Relaxed structures from a DFT study of interstitial H in amorphous In-Ga-Zn oxide (In:Ga:Zn = 1:3:2)

They can include metastable forms and reference structures, such as a clean host or a free molecule. Learned potentials proposed many of the starting structures, and made any amorphous part.

A periodic cell (Ga36HIn12O96Zn24, charge +1), relaxed in HSE06:
169
Lattice="12.9295 0 0 0 12.9295 0 0 0 12.9295" pbc="T T T"
Ga 4.057 6.611 0.078
Ga 1.07 7.791 0.062
O 1.8 11.426 0.152
O 6.821 1.915 0.463
O 2.08 2.012 0.519
Ga 3.879 1.955 0.631
O 5.486 7.58 0.706
O 0.368 6.271 0.806
O 4.708 10.479 0.789
O 4.258 0.164 0.942
In 8.459 3.354 0.869
O 6.074 5.016 0.974
Ga 7.221 6.503 1.175
In 11.307 6.156 1.323
O 3.231 5.643 1.408
Ga 11.015 9.757 1.435
O 1.52 8.737 1.621
Ga 1.334 10.591 1.737
O 7.278 12.175 1.71
O 10.35 12.541 1.665
O 0.329 0.565 1.761
O 8.554 5.08 1.996
Ga 6.908 1.058 2.079
O 4.319 2.968 2.115
Ga 4.681 4.758 2.13
Zn 1.413 5.22 2.099
O 10.763 7.989 2.085
O 12.429 10.785 2.072
Ga 1.323 2.029 2.202
O 9.319 10 2.179
O 8.414 1.989 2.545
In 5.075 11.716 2.471
Ga 8.921 11.722 2.494
O 7.412 7.669 2.598
O 0.596 3.59 2.678
Ga 11.919 12.681 2.662
O 2.664 11.348 2.85
O 11.215 5.174 3.135
Ga 9.083 8.322 3.104
Ga 2.153 7.986 3.237
O 5.674 0.701 3.425
Zn 5.636 7.576 3.514
O 3.904 8.357 3.533
O 5.181 5.61 3.633
O 11.237 1.321 3.717
O 2.311 1.368 3.678
Ga 9.273 4.992 3.675
Zn 4.111 2.016 3.806
Zn 11.913 3.386 3.786
O 1.519 6.358 3.789
Ga 1.843 12.548 4
Ga 9.402 1.529 4.063
O 5.443 10.707 4.215
O 9.133 12.445 4.151
O 9.48 6.778 4.284
O 0.012 12.417 4.302
O 1.573 9.306 4.392
O 9.85 3.455 4.571
Zn 11.457 6.486 4.603
O 8.911 9.353 4.693
In 3.534 10.034 4.765
Zn 6.992 9.873 5.107
In 5.809 4.58 5.235
O 7.848 4.911 5.22
Zn 6.282 1.171 5.338
O 6.401 7.981 5.325
Ga 12.125 0.783 5.442
O 8.12 1.687 5.433
O 4.993 2.722 5.355
Ga 1.443 5.787 5.549
O 2.749 11.92 5.499
O 12.441 2.683 5.633
Zn 7.997 6.903 5.593
O 12.585 5.343 5.764
O 11.622 8.059 5.785
Zn 0.346 9.078 5.754
Ga 9.446 11.781 5.868
Ga 8.517 3.347 6.139
Ga 9.974 8.864 6.125
O 2.372 4.344 6.152
O 10.591 0.255 6.328
O 7.714 11.246 6.333
O 0.612 0.601 6.76
In 1.329 2.605 6.787
Ga 11.62 3.954 6.832
O 1.274 7.267 6.756
O 3.828 9.074 6.785
O 10.456 10.497 6.77
O 5.149 5.593 6.887
Zn 5.264 7.575 6.855
Ga 1.542 11.949 6.904
O 8.944 7.714 7.107
O 0.507 10.471 7.072
O 5.903 0.519 7.155
O 9.948 3.078 7.34
Zn 3.906 4.003 7.328
H 4.144 9.768 7.38
O 7.193 3.487 7.523
O 10.732 5.48 7.454
In 12.265 6.806 7.602
Zn 4.016 0.525 7.713
Ga 7.022 12.074 7.78
Zn 9.945 1.222 7.861
O 3.058 2.227 7.861
Zn 2.35 8.205 8.025
O 0.002 3.513 8.156
O 2.783 12.048 8.255
Zn 6.392 5.083 8.446
O 6.249 7.835 8.445
In 11.843 10.479 8.415
Zn 6.435 2.007 8.529
O 8.499 12.864 8.54
Zn 9.484 4.643 8.595
Ga 8.072 7.627 8.704
O 12.031 8.458 8.822
O 5.931 11.146 8.952
O 4.77 4.159 9.15
O 8.057 5.832 9.287
O 3.301 7.023 9.351
O 2.369 9.473 9.526
O 10.733 0.933 9.61
O 4.771 0.969 9.566
O 12.8 6.044 9.656
Zn 6.274 9.331 9.711
Ga 0.405 4.302 9.791
Ga 2.072 11.297 9.803
O 0.253 11.561 9.831
O 8.179 8.968 9.923
O 10.545 10.917 9.944
Ga 3.639 5.363 10
Ga 9.542 12.427 10.023
In 3.178 2.262 10.115
O 2.226 4.157 10.099
In 12.67 0.878 10.248
Ga 5.05 12.174 10.177
O 7.179 1.905 10.292
O 9.995 4.002 10.342
Ga 12.062 7.585 10.474
Ga 3.355 8.395 10.619
O 1.725 0.907 10.696
Zn 8.769 2.593 10.904
O 10.32 7.316 10.936
O 12.654 3.062 11.007
O 3.505 11.588 10.979
O 4.984 9.062 11.122
In 9.04 5.712 11.35
Zn 11.901 10.953 11.454
O 4.538 5.574 11.574
Ga 6.167 1.417 11.71
O 0.058 8.541 11.71
O 5.953 12.531 11.727
O 8.943 12.676 11.719
Ga 11.127 3.559 11.793
In 9.086 8.866 11.782
O 4.61 2.511 11.916
O 7.763 4.12 11.949
Zn 5.852 4.282 12.072
O 12.15 12.862 12.057
O 2.755 7.666 12.216
O 9.965 2.327 12.597
O 7.401 9.861 12.579
O 10.693 9.935 12.596
Zn 7.525 11.745 12.604
O 8.236 7.07 12.688
Zn 1.032 0.358 12.806
Zn 10.419 0.4 12.836
O 10.591 4.981 12.789
Ga 5.731 9.202 12.832
Ga 3.61 11.669 12.827

A periodic cell (Ga36HIn12O96Zn24, charge +1), relaxed in r2SCAN:
169
Lattice="12.9295 0 0 0 12.9295 0 0 0 12.9295" pbc="T T T"
Ga 4.023 6.603 0.054
Ga 1.05 7.837 0.057
O 1.783 11.445 0.129
O 6.796 1.909 0.483
O 2.069 2.035 0.525
Ga 3.867 1.965 0.651
O 5.464 7.564 0.682
O 0.364 6.291 0.776
O 4.682 10.469 0.768
In 8.446 3.334 0.88
O 4.249 0.173 0.955
O 6.053 4.982 0.973
Ga 7.174 6.477 1.197
In 11.302 6.159 1.301
O 3.2 5.64 1.389
Ga 11.024 9.801 1.453
O 1.507 8.768 1.615
O 0.273 0.627 1.726
Ga 1.345 10.623 1.735
O 7.242 12.157 1.706
O 10.335 12.521 1.672
O 8.531 5.085 2.002
O 10.749 8.007 2.048
Ga 6.861 1.035 2.097
Ga 4.647 4.763 2.128
Zn 1.393 5.26 2.114
O 9.275 9.993 2.117
O 12.437 10.815 2.085
Ga 1.313 2.049 2.216
O 4.301 2.969 2.151
In 4.969 11.679 2.518
Ga 8.886 11.716 2.49
O 8.378 1.972 2.562
O 7.398 7.682 2.583
O 0.598 3.623 2.699
Ga 11.914 12.701 2.666
O 2.675 11.409 2.813
O 11.217 5.18 3.125
Ga 9.074 8.326 3.087
Ga 2.177 8.045 3.238
O 5.631 0.699 3.457
Zn 5.633 7.632 3.516
O 3.932 8.435 3.458
O 5.155 5.664 3.607
O 11.223 1.317 3.72
O 2.288 1.385 3.712
Ga 9.28 4.997 3.673
Zn 11.911 3.387 3.791
O 1.506 6.414 3.791
Zn 4.085 2.036 3.855
Ga 1.871 12.537 4.032
Ga 9.387 1.518 4.068
O 9.099 12.443 4.148
O 9.487 6.793 4.274
O 5.46 10.713 4.26
O 0.029 12.429 4.3
O 1.602 9.377 4.384
O 9.855 3.451 4.563
Zn 11.489 6.488 4.579
O 8.934 9.39 4.662
In 3.608 9.952 4.968
Zn 6.994 9.862 5.119
In 5.802 4.638 5.202
O 7.86 4.907 5.23
Zn 6.268 1.173 5.326
O 6.437 7.965 5.327
Ga 12.134 0.781 5.448
O 4.996 2.762 5.394
O 8.109 1.683 5.454
O 2.787 11.94 5.53
O 12.456 2.681 5.621
Ga 1.454 5.816 5.558
Zn 8.007 6.89 5.589
O 12.588 5.334 5.758
O 11.654 8.055 5.753
Zn 0.415 9.031 5.761
Ga 9.44 11.769 5.856
Ga 8.536 3.342 6.145
O 2.404 4.367 6.138
Ga 10.015 8.864 6.066
O 10.591 0.239 6.317
O 7.718 11.225 6.349
O 3.857 8.93 6.741
O 0.594 0.594 6.792
In 1.347 2.609 6.766
Ga 11.637 3.959 6.83
O 1.25 7.278 6.777
O 10.452 10.49 6.764
O 5.216 5.596 6.922
Zn 5.222 7.611 6.862
Ga 1.549 11.944 6.911
O 8.999 7.716 7.075
O 0.526 10.45 7.07
O 5.892 0.549 7.152
O 9.998 3.041 7.314
Zn 3.952 3.978 7.294
O 10.714 5.465 7.481
O 7.331 3.5 7.644
In 12.259 6.804 7.617
Zn 4.005 0.505 7.704
O 3.075 2.226 7.847
Ga 7.019 12.108 7.759
Zn 9.948 1.204 7.851
Zn 2.486 8.301 7.913
O 0.019 3.525 8.158
O 2.736 12.096 8.303
In 11.846 10.482 8.39
Zn 6.427 2.022 8.55
Zn 6.415 5.081 8.465
O 6.335 7.843 8.45
O 8.5 12.886 8.527
Zn 9.445 4.559 8.577
Ga 8.132 7.596 8.649
O 11.897 8.451 8.836
O 6.014 11.186 9.006
O 4.797 4.123 9.148
O 8.091 5.855 9.317
O 3.326 7.02 9.306
O 2.274 9.448 9.54
O 10.726 0.908 9.611
O 4.772 0.973 9.559
Zn 6.14 9.35 9.572
H 9.102 9.691 9.608
O 12.774 6.056 9.699
Ga 0.403 4.313 9.798
O 8.372 9.051 9.846
Ga 2.047 11.272 9.813
O 0.2 11.53 9.845
O 10.408 10.833 9.881
Ga 3.651 5.361 9.959
Ga 9.517 12.437 10.031
In 3.174 2.262 10.115
O 2.228 4.164 10.091
In 12.673 0.878 10.243
Ga 5.041 12.185 10.185
O 7.178 1.852 10.307
O 9.995 3.965 10.336
Ga 12.044 7.608 10.495
Ga 3.314 8.378 10.581
O 1.729 0.883 10.726
Zn 8.762 2.559 10.9
O 12.663 3.047 11.009
O 3.502 11.559 10.968
O 10.318 7.329 11.054
O 4.976 9.026 11.066
In 9.045 5.673 11.355
Zn 11.929 10.899 11.435
O 4.533 5.569 11.553
Ga 6.15 1.412 11.734
O 0.026 8.62 11.713
O 8.921 12.647 11.732
Ga 11.124 3.514 11.799
O 5.911 12.524 11.763
O 4.597 2.518 11.924
O 7.746 4.091 11.94
In 9.086 8.813 11.982
O 12.133 12.824 12.043
Zn 5.838 4.274 12.058
O 2.727 7.671 12.196
O 7.356 9.849 12.491
O 9.951 2.281 12.592
O 10.681 9.993 12.608
Zn 7.487 11.743 12.627
O 8.18 7.029 12.687
Zn 1.018 0.377 12.802
Zn 10.417 0.357 12.839
O 10.559 4.923 12.812
Ga 5.681 9.19 12.797
Ga 3.605 11.692 12.815

A periodic cell (Ga36HIn12O96Zn24, charge +1), relaxed in HSE06:
169
Lattice="12.9295 0 0 0 12.9295 0 0 0 12.9295" pbc="T T T"
Ga 4.038 6.613 0.083
Ga 1.064 7.787 0.089
O 1.784 11.447 0.129
O 6.783 1.895 0.474
O 2.072 2.018 0.532
Ga 3.866 1.955 0.645
O 5.489 7.574 0.669
O 0.395 6.261 0.842
O 4.691 10.474 0.761
O 4.256 0.166 0.942
In 8.388 3.329 0.903
O 6.079 4.987 0.991
Ga 7.193 6.488 1.188
In 11.336 6.146 1.329
O 3.235 5.644 1.419
Ga 11.029 9.78 1.433
O 1.511 8.756 1.629
O 0.25 0.637 1.713
Ga 1.341 10.608 1.72
O 7.27 12.141 1.687
O 10.341 12.527 1.667
O 8.566 5.076 1.984
O 10.749 7.994 2.03
Ga 6.856 0.998 2.077
O 4.314 2.966 2.13
Ga 4.675 4.754 2.142
O 9.303 9.99 2.129
O 12.435 10.803 2.062
Ga 1.314 2.028 2.217
Zn 1.431 5.237 2.161
In 4.944 11.659 2.52
Ga 8.903 11.71 2.483
O 8.357 1.952 2.556
O 7.413 7.669 2.587
O 0.618 3.599 2.72
Ga 11.916 12.695 2.658
O 2.665 11.398 2.796
O 11.223 5.171 3.136
Ga 9.086 8.32 3.083
Ga 2.186 8.043 3.253
O 5.634 0.658 3.433
Zn 5.638 7.598 3.536
O 3.939 8.421 3.473
O 5.189 5.627 3.628
O 2.301 1.349 3.686
O 11.221 1.311 3.723
Ga 9.284 4.991 3.664
Zn 4.097 2.007 3.816
Zn 11.916 3.377 3.793
O 1.541 6.41 3.819
Ga 1.87 12.513 4.029
Ga 9.384 1.513 4.054
O 9.112 12.431 4.143
O 9.496 6.781 4.267
O 5.445 10.701 4.254
O 0.027 12.427 4.281
O 1.616 9.363 4.405
O 9.84 3.44 4.542
Zn 11.478 6.478 4.606
O 8.938 9.371 4.663
In 3.616 9.926 4.984
Zn 6.998 9.867 5.114
In 5.81 4.599 5.228
O 7.859 4.902 5.222
Zn 6.277 1.165 5.316
O 5.015 2.733 5.34
O 6.446 7.968 5.33
Ga 12.138 0.779 5.435
O 8.121 1.673 5.449
O 2.777 11.904 5.521
O 12.45 2.679 5.632
Ga 1.45 5.822 5.577
Zn 8.016 6.889 5.579
O 12.592 5.333 5.762
O 11.652 8.058 5.767
Zn 0.412 9.043 5.773
Ga 9.45 11.768 5.852
Ga 8.534 3.34 6.129
Ga 10.013 8.863 6.073
O 2.385 4.369 6.163
O 10.606 0.229 6.315
O 7.73 11.23 6.35
O 0.624 0.603 6.745
O 3.854 8.909 6.749
In 1.343 2.611 6.773
Ga 11.647 3.965 6.836
O 1.245 7.275 6.798
O 10.447 10.486 6.771
O 5.211 5.586 6.912
Zn 5.238 7.605 6.86
Ga 1.551 11.944 6.906
O 5.887 0.536 7.148
O 8.998 7.714 7.079
O 0.504 10.473 7.073
O 9.987 3.07 7.306
Zn 3.911 4.035 7.344
O 10.744 5.476 7.485
O 7.29 3.486 7.593
In 12.266 6.82 7.63
Zn 3.999 0.523 7.714
Zn 9.953 1.219 7.824
Ga 7.016 12.105 7.753
O 3.067 2.244 7.858
Zn 2.495 8.288 7.938
O 0.022 3.515 8.161
O 2.724 12.103 8.304
In 11.841 10.479 8.399
Zn 6.463 1.992 8.533
Zn 6.412 5.062 8.46
O 6.338 7.841 8.453
O 8.473 12.925 8.527
Zn 9.478 4.589 8.586
Ga 8.131 7.593 8.651
O 11.933 8.46 8.851
O 6.002 11.192 8.997
O 4.777 4.164 9.167
O 8.088 5.85 9.306
O 3.305 7.022 9.351
O 10.745 0.908 9.571
O 4.762 0.975 9.567
Zn 6.131 9.353 9.564
O 2.272 9.456 9.561
H 9.068 9.711 9.583
O 12.758 6.043 9.692
Ga 0.401 4.311 9.798
O 8.348 9.074 9.823
Ga 2.032 11.276 9.812
O 0.188 11.538 9.849
O 10.389 10.866 9.861
Ga 3.636 5.37 10.006
Ga 9.512 12.475 10.011
In 3.166 2.264 10.111
O 2.221 4.163 10.107
In 12.664 0.905 10.245
Ga 5.028 12.184 10.178
O 7.16 1.897 10.315
O 9.973 3.971 10.346
Ga 12.023 7.583 10.499
Ga 3.303 8.389 10.609
O 1.709 0.912 10.71
Zn 8.736 2.591 10.943
O 10.255 7.354 10.94
O 12.638 3.058 11.001
O 3.489 11.577 10.967
O 4.969 9.041 11.067
In 9.047 5.686 11.357
Zn 11.846 10.977 11.418
O 4.522 5.567 11.589
Ga 6.13 1.41 11.719
O 5.923 12.525 11.737
O 8.933 12.686 11.716
Ga 11.117 3.552 11.803
O 12.928 8.508 11.765
O 4.587 2.514 11.922
In 9.081 8.813 11.949
O 7.747 4.119 11.966
O 12.109 12.87 12.033
Zn 5.83 4.274 12.076
O 2.742 7.677 12.227
O 7.366 9.854 12.469
O 9.946 2.347 12.631
O 10.676 9.972 12.591
Zn 7.503 11.751 12.604
O 10.642 5.032 12.736
O 8.197 7.041 12.682
Zn 1.007 0.374 12.802
Ga 5.692 9.2 12.788
Ga 3.601 11.688 12.814
Zn 10.402 0.416 12.855

A periodic cell (Ga36HIn12O96Zn24, charge +1), relaxed in r2SCAN:
169
Lattice="12.9295 0 0 0 12.9295 0 0 0 12.9295" pbc="T T T"
Ga 4.024 6.636 0.074
Ga 1.014 7.725 0.107
O 1.763 11.431 0.125
O 6.771 1.865 0.441
O 2.094 2.032 0.539
O 5.533 7.55 0.623
Ga 3.893 1.956 0.652
O 4.649 10.438 0.776
O 4.261 0.157 0.945
In 8.3 3.375 0.917
O 0.372 6.221 0.906
O 6.232 4.947 1.013
Ga 7.25 6.559 1.123
In 11.255 6.108 1.328
O 3.272 5.627 1.411
Ga 11.014 9.733 1.426
O 1.503 8.732 1.62
O 0.286 0.607 1.726
Ga 1.329 10.589 1.723
O 7.251 12.146 1.711
O 10.323 12.556 1.661
O 8.789 5.153 1.907
O 12.415 10.795 2.038
Ga 6.834 1.014 2.076
O 4.392 2.957 2.136
Ga 4.745 4.755 2.104
O 10.781 7.977 2.109
Ga 1.326 2.023 2.223
Zn 1.448 5.219 2.177
O 9.308 9.985 2.153
In 4.979 11.648 2.513
Ga 8.902 11.707 2.483
O 8.309 2.002 2.574
O 7.438 7.665 2.587
Ga 11.912 12.683 2.649
O 0.634 3.589 2.742
O 2.67 11.375 2.799
Ga 9.105 8.319 3.126
O 11.278 5.178 3.175
Ga 2.193 8.021 3.243
O 5.63 0.651 3.455
Zn 5.682 7.603 3.533
O 3.959 8.388 3.474
O 5.224 5.641 3.597
O 11.224 1.312 3.71
O 2.316 1.351 3.698
Ga 9.327 5.019 3.675
Zn 4.107 2.001 3.833
Zn 11.927 3.365 3.801
O 1.554 6.388 3.828
Ga 9.38 1.516 4.043
Ga 1.869 12.51 4.017
O 9.106 12.447 4.14
O 9.513 6.795 4.33
O 5.474 10.676 4.252
O 0.025 12.415 4.284
O 1.603 9.358 4.374
O 9.854 3.438 4.531
Zn 11.539 6.514 4.575
O 8.954 9.388 4.697
In 3.605 9.948 4.944
Zn 7.019 9.867 5.129
In 5.837 4.56 5.174
O 7.885 4.916 5.203
Zn 6.285 1.116 5.331
Ga 12.143 0.779 5.436
O 8.112 1.682 5.448
O 5.021 2.701 5.376
O 6.502 7.956 5.352
O 2.792 11.916 5.512
O 12.469 2.68 5.628
Ga 1.488 5.809 5.591
Zn 8.065 6.867 5.708
O 12.609 5.347 5.811
O 11.676 8.065 5.759
Zn 0.439 9.044 5.78
Ga 9.45 11.775 5.853
Ga 8.566 3.345 6.109
Ga 10.041 8.879 6.102
O 2.415 4.346 6.164
O 10.607 0.236 6.314
O 7.715 11.265 6.33
Zn 5.153 7.568 6.697
O 3.83 8.925 6.719
O 0.624 0.587 6.764
In 1.374 2.589 6.769
O 5.179 5.57 6.818
O 1.289 7.281 6.792
O 10.479 10.513 6.775
Ga 11.647 3.948 6.862
Ga 1.581 11.942 6.913
O 0.554 10.451 7.098
O 5.938 0.574 7.203
O 9.013 7.788 7.178
O 10.019 3.008 7.276
Zn 3.964 4.004 7.334
O 10.699 5.444 7.527
O 7.399 3.6 7.642
In 12.28 6.777 7.58
Zn 4.056 0.526 7.762
Ga 7.023 12.07 7.795
Zn 9.961 1.184 7.852
O 3.103 2.237 7.89
Zn 2.463 8.365 7.935
O 0.034 3.474 8.168
O 2.761 12.109 8.31
Zn 6.414 5.295 8.43
In 11.855 10.503 8.419
Zn 6.537 2.07 8.506
Zn 9.344 4.476 8.54
O 8.498 12.875 8.545
O 5.86 7.535 8.584
O 11.967 8.454 8.787
H 4.972 7.327 8.96
Ga 8.884 7.595 8.979
O 5.976 11.094 8.959
O 4.847 4.228 9.141
O 8.121 5.9 9.288
O 3.345 7.041 9.376
O 4.778 0.923 9.638
O 10.705 0.942 9.625
O 12.803 6.027 9.644
Zn 6.256 9.209 9.569
O 2.227 9.469 9.572
Ga 0.42 4.289 9.789
Ga 2.036 11.321 9.829
O 8.121 8.987 9.859
O 0.203 11.582 9.856
Ga 3.646 5.348 10.011
O 10.489 10.895 9.956
Ga 9.517 12.437 10.041
In 3.17 2.222 10.143
O 2.242 4.143 10.111
In 12.658 0.906 10.244
Ga 5.052 12.09 10.177
O 7.181 1.889 10.29
O 9.957 3.92 10.302
Ga 12.025 7.545 10.419
O 10.137 7.363 10.479
Ga 3.278 8.439 10.636
O 1.718 0.861 10.749
Zn 8.78 2.508 10.958
O 12.664 3.046 11.005
O 3.496 11.531 10.984
O 4.969 9.041 11.057
In 9.02 5.663 11.308
Zn 11.825 11.03 11.47
O 4.527 5.56 11.605
Ga 6.106 1.382 11.657
O 5.935 12.488 11.738
O 8.935 12.744 11.745
Ga 11.126 3.593 11.755
O 12.82 8.386 11.792
In 9.025 8.947 11.756
O 4.592 2.53 11.917
O 7.745 4.1 11.928
Zn 5.844 4.271 12.05
O 12.109 12.903 12.069
O 2.704 7.676 12.229
O 10.798 5.23 12.491
O 7.363 9.897 12.574
O 10.671 9.918 12.576
Zn 7.52 11.79 12.634
O 9.971 2.433 12.681
O 8.339 7.098 12.658
Zn 1.024 0.38 12.8
Ga 5.691 9.22 12.775
Ga 3.584 11.678 12.828
Zn 10.41 0.494 12.877

A periodic cell (Ga36HIn12O96Zn24, charge +1), relaxed in HSE06:
169
Lattice="12.9295 0 0 0 12.9295 0 0 0 12.9295" pbc="T T T"
Ga 4.034 6.641 0.091
Ga 1.029 7.721 0.107
O 1.765 11.432 0.134
O 6.766 1.863 0.431
O 2.093 2.023 0.546
O 5.535 7.563 0.627
Ga 3.887 1.95 0.65
O 4.656 10.449 0.778
O 4.26 0.153 0.938
In 8.301 3.361 0.922
O 0.385 6.219 0.906
O 6.198 4.968 1.009
Ga 7.25 6.548 1.129
In 11.287 6.12 1.32
O 3.275 5.639 1.428
Ga 11.011 9.731 1.417
O 1.503 8.727 1.625
O 0.268 0.622 1.72
Ga 1.325 10.581 1.722
O 7.271 12.141 1.698
O 10.33 12.553 1.663
O 8.73 5.128 1.917
O 12.413 10.788 2.029
Ga 6.837 0.995 2.054
O 4.382 2.962 2.122
Ga 4.738 4.756 2.114
O 10.768 7.972 2.083
Ga 1.324 2.017 2.223
Zn 1.451 5.215 2.185
O 9.324 9.989 2.169
In 4.963 11.643 2.514
Ga 8.909 11.71 2.482
O 8.311 1.98 2.558
O 7.442 7.662 2.583
Ga 11.914 12.684 2.646
O 0.636 3.581 2.743
O 2.662 11.373 2.791
Ga 9.103 8.319 3.121
O 11.262 5.183 3.152
Ga 2.195 8.019 3.248
O 5.638 0.633 3.433
Zn 5.682 7.591 3.541
O 3.956 8.382 3.481
O 5.234 5.623 3.607
O 2.326 1.334 3.677
O 11.222 1.311 3.713
Ga 9.315 5.02 3.659
Zn 4.121 1.988 3.805
Zn 11.923 3.37 3.798
O 1.563 6.388 3.837
Ga 9.38 1.514 4.031
Ga 1.871 12.503 4.015
O 9.11 12.443 4.139
O 5.457 10.673 4.244
O 9.511 6.787 4.319
O 0.027 12.422 4.269
O 1.607 9.346 4.381
O 9.846 3.442 4.505
Zn 11.519 6.508 4.58
O 8.949 9.37 4.702
In 3.604 9.932 4.947
Zn 7.016 9.878 5.131
In 5.845 4.553 5.179
O 7.884 4.914 5.204
Zn 6.297 1.121 5.323
O 5.046 2.696 5.335
Ga 12.151 0.787 5.424
O 8.124 1.69 5.438
O 6.505 7.962 5.354
O 2.782 11.891 5.503
O 12.475 2.685 5.629
Ga 1.473 5.812 5.595
Zn 8.072 6.877 5.701
O 12.597 5.353 5.804
O 11.67 8.066 5.765
Zn 0.431 9.054 5.783
Ga 9.461 11.775 5.85
Ga 8.584 3.351 6.093
Ga 10.038 8.881 6.108
O 2.398 4.356 6.179
O 10.625 0.228 6.306
O 7.727 11.273 6.336
O 0.652 0.6 6.727
Zn 5.169 7.568 6.705
O 3.821 8.904 6.707
In 1.375 2.596 6.776
O 5.197 5.561 6.814
O 1.275 7.273 6.803
O 10.48 10.512 6.774
Ga 11.66 3.955 6.865
Ga 1.585 11.946 6.908
O 0.539 10.472 7.093
O 5.947 0.577 7.21
O 9.024 7.784 7.186
O 10.034 3.018 7.257
Zn 3.938 4.048 7.365
O 10.72 5.444 7.543
O 7.432 3.603 7.639
In 12.274 6.787 7.585
Zn 4.059 0.548 7.785
Zn 9.988 1.192 7.832
Ga 7.031 12.073 7.798
O 3.098 2.255 7.9
Zn 2.478 8.337 7.943
O 0.047 3.485 8.163
O 2.758 12.113 8.305
Zn 6.418 5.278 8.436
In 11.859 10.499 8.418
Zn 6.612 2.047 8.483
Zn 9.355 4.478 8.543
O 8.491 12.909 8.545
O 5.853 7.553 8.589
O 11.966 8.455 8.794
H 4.976 7.337 8.974
Ga 8.886 7.588 8.986
O 5.985 11.106 8.966
O 4.834 4.264 9.15
O 8.122 5.901 9.297
O 3.353 7.042 9.398
O 10.738 0.931 9.594
O 12.803 6.026 9.643
Zn 6.267 9.216 9.58
O 2.243 9.462 9.573
O 4.753 0.915 9.663
Ga 0.42 4.29 9.791
Ga 2.038 11.304 9.815
O 8.131 8.975 9.873
O 10.494 10.917 9.93
O 0.212 11.578 9.85
Ga 3.636 5.354 10.042
Ga 9.529 12.458 10.024
In 3.156 2.222 10.147
O 2.239 4.141 10.121
Ga 5.04 12.084 10.181
In 12.659 0.9 10.254
O 7.16 1.913 10.296
O 9.935 3.923 10.318
Ga 12.022 7.536 10.419
O 10.136 7.35 10.483
Ga 3.288 8.442 10.648
O 1.701 0.888 10.751
Zn 8.748 2.53 10.992
O 12.641 3.057 10.995
O 3.485 11.53 10.986
O 4.972 9.051 11.066
In 9.014 5.662 11.316
Zn 11.801 11.034 11.458
Ga 6.083 1.38 11.646
O 4.514 5.558 11.628
O 5.937 12.49 11.727
O 8.946 12.748 11.725
Ga 11.113 3.6 11.758
O 12.82 8.353 11.8
In 9.013 8.925 11.77
O 4.58 2.526 11.919
O 7.741 4.113 11.956
Zn 5.83 4.263 12.072
O 12.102 12.901 12.062
O 2.717 7.681 12.241
O 10.78 5.224 12.515
O 7.365 9.897 12.566
O 10.66 9.899 12.567
Zn 7.525 11.791 12.615
O 9.966 2.439 12.688
O 8.327 7.089 12.656
Zn 1.016 0.375 12.805
Ga 5.695 9.226 12.782
Ga 3.58 11.673 12.83
Zn 10.406 0.496 12.878
